Relaxed surfaces of In3Se2S2 (C2/m)

Miller indices refer to the conventional cell with roughly a = 19.7 Å, b = 3.8 Å, c = 9.5 Å, beta = 104.5°. A slab's termination, or an adsorbate's site, needn't be the most stable one. Unless it was free, the lattice is the bulk crystal's, which may come from another functional.

A (310) slab (48 In, 32 S and 32 Se atoms), relaxed in r2SCAN+rVV10 with the first 46 atoms held:
112
Lattice="11.2477 0 0 3.9566 18.4223 0 0 0 27.7919" pbc="T T F"
S 7.16 4.915 11.423
S 9.138 14.127 11.423
Se 3.436 4.021 11.559
Se 5.415 13.232 11.559
In 12.426 9.173 11.799
In 14.404 18.384 11.799
In 8.607 6.89 12.061
In 10.585 16.101 12.061
In 4.979 6.164 12.234
In 6.957 15.376 12.234
In 1.351 5.439 12.407
In 3.329 14.65 12.407
In 8.779 3.156 12.669
In 10.757 12.367 12.669
Se 6.521 8.308 12.909
Se 8.499 17.519 12.909
S 2.797 7.414 13.045
S 4.776 16.625 13.045
S 10.623 7.673 13.214
S 12.601 16.884 13.214
Se 6.618 1.968 13.819
Se 8.596 11.18 13.819
In 2.953 1.782 13.896
In 4.931 10.993 13.896
Se 10.535 1.595 13.973
Se 12.513 10.806 13.973
S 8.508 5.101 14.578
S 10.487 14.312 14.578
S 5.086 5.361 14.747
S 7.065 14.572 14.747
Se 1.363 4.466 14.883
Se 3.341 13.677 14.883
In 8.374 0.408 15.123
In 10.352 9.619 15.123
In 6.533 7.335 15.385
In 8.511 16.546 15.385
In 2.905 6.61 15.558
In 4.883 15.821 15.558
In 10.525 5.885 15.731
In 12.503 15.096 15.731
In 6.705 3.601 15.993
In 8.683 12.812 15.993
Se 4.447 8.753 16.233
Se 6.425 17.965 16.233
S 11.971 7.859 16.369
S 13.95 17.07 16.369
Se 2.091 9.734 7.027
Se 11.353 0.781 7.165
In 8.4 1.216 7.437
S 9.341 4.133 7.809
S 11.285 13.407 7.755
Se 5.59 3.464 8.007
S 1.399 4.438 7.956
Se 7.558 12.664 7.992
S 3.325 13.578 7.969
In 12.858 11.585 8.787
In 7.308 5.18 8.904
In 9.262 14.392 8.902
In 3.573 4.71 9.05
In 10.775 5.929 8.982
In 3.182 8.566 8.958
In 5.505 13.848 9.022
In 12.727 15.017 9.025
In 5.109 17.742 8.97
In 11.161 2.613 9.12
Se 8.66 7.482 9.337
Se 10.639 16.705 9.345
S 6.807 16.012 9.4
S 4.882 6.836 9.465
S 12.569 7.22 10.137
S 14.492 16.467 10.092
In 7.734 10.682 10.295
Se 8.758 1.528 10.425
Se 10.719 10.758 10.446
In 5.707 1.463 10.483
Se 3.29 10.5 10.71
Se 1.449 1.188 10.791
S 10.617 4.522 11.254
S 12.516 13.871 11.36
S 10.572 17.326 16.431
S 8.514 8.253 16.538
Se 6.435 11.587 17.001
Se 4.594 2.275 17.082
Se 8.412 2.016 17.345
In 13.424 11.311 17.309
Se 10.373 11.246 17.367
In 11.397 2.092 17.497
S 6.562 5.555 17.655
S 8.596 14.729 17.699
S 3.001 5.938 18.326
Se 12.449 14.491 18.447
S 5.033 15.185 18.392
Se 10.471 5.292 18.455
In 4.311 8.065 18.742
In 7.97 10.161 18.672
In 4.702 4.208 18.834
In 8.356 6.846 18.81
In 6.731 13.455 18.822
In 10.361 16.179 18.767
In 6.335 17.349 18.77
In 11.823 7.595 18.888
In 13.826 16.805 18.889
In 6.273 1.189 19.005
Se 0.325 0.11 19.8
S 6.485 8.336 19.836
Se 2.294 9.31 19.785
S 8.515 17.618 19.823
S 9.79 8.641 19.983
S 11.803 17.79 20.037
In 10.731 11.558 20.355
Se 7.778 11.993 20.627
Se 5.792 3.041 20.765

A (310) slab (24 In, 16 S and 16 Se atoms), relaxed in r2SCAN+rVV10 with the first 23 atoms held:
56
Lattice="9.4212 0 0 -2.3619 10.9969 0 0 0 27.7919" pbc="T T F"
S 3.112 5.968 11.423
Se 4.768 2.516 11.559
In -2.157 10.223 11.799
In 0.878 6.968 12.061
In 2.349 3.573 12.234
In 3.82 0.178 12.407
In 4.493 7.921 12.669
Se -0.071 4.631 12.909
S 1.586 1.178 13.045
S -0.311 8.775 13.214
Se 6.107 6.057 13.819
In 7.059 2.513 13.896
Se 5.65 9.965 13.973
S 2.647 7.248 14.578
S 3.112 3.847 14.747
Se 4.768 0.394 14.883
In 7.264 8.102 15.123
In 0.878 4.847 15.385
In 2.349 1.452 15.558
In 1.458 9.054 15.731
In 4.493 5.799 15.993
Se -0.071 2.51 16.233
S -0.776 10.054 16.369
Se 6.298 10.908 7.149
In 6.422 7.875 7.457
S 3.436 8.239 7.793
S 4.792 0.414 7.944
Se 4.886 4.728 8.013
In 2.842 6.037 8.903
In 0.397 1.271 8.958
In 4.094 2.492 9.043
In 1.401 9.269 8.99
In 4.544 10.351 9.105
Se 0.294 6.886 9.316
S 1.722 3.308 9.389
S -0.303 10.734 10.095
Se 6.094 8.243 10.418
In 6.722 5.228 10.679
Se 7.945 1.169 10.775
S 2.775 9.447 11.229
S -0.309 6.719 16.4
Se 6.217 4.001 17.052
Se 5.692 7.794 17.331
S 2.604 5.27 17.649
In 4.926 10.67 17.578
S 2.947 1.705 18.311
Se 2.064 9.114 18.424
In 0.571 2.523 18.768
In 4.291 3.716 18.817
In 0.885 6.709 18.772
In -0.471 9.965 18.889
In 6.961 5.847 18.996
Se 9.275 0.273 19.814
S -0.166 4.599 19.804
S -1.017 7.772 20.014
Se 5.248 4.994 20.746
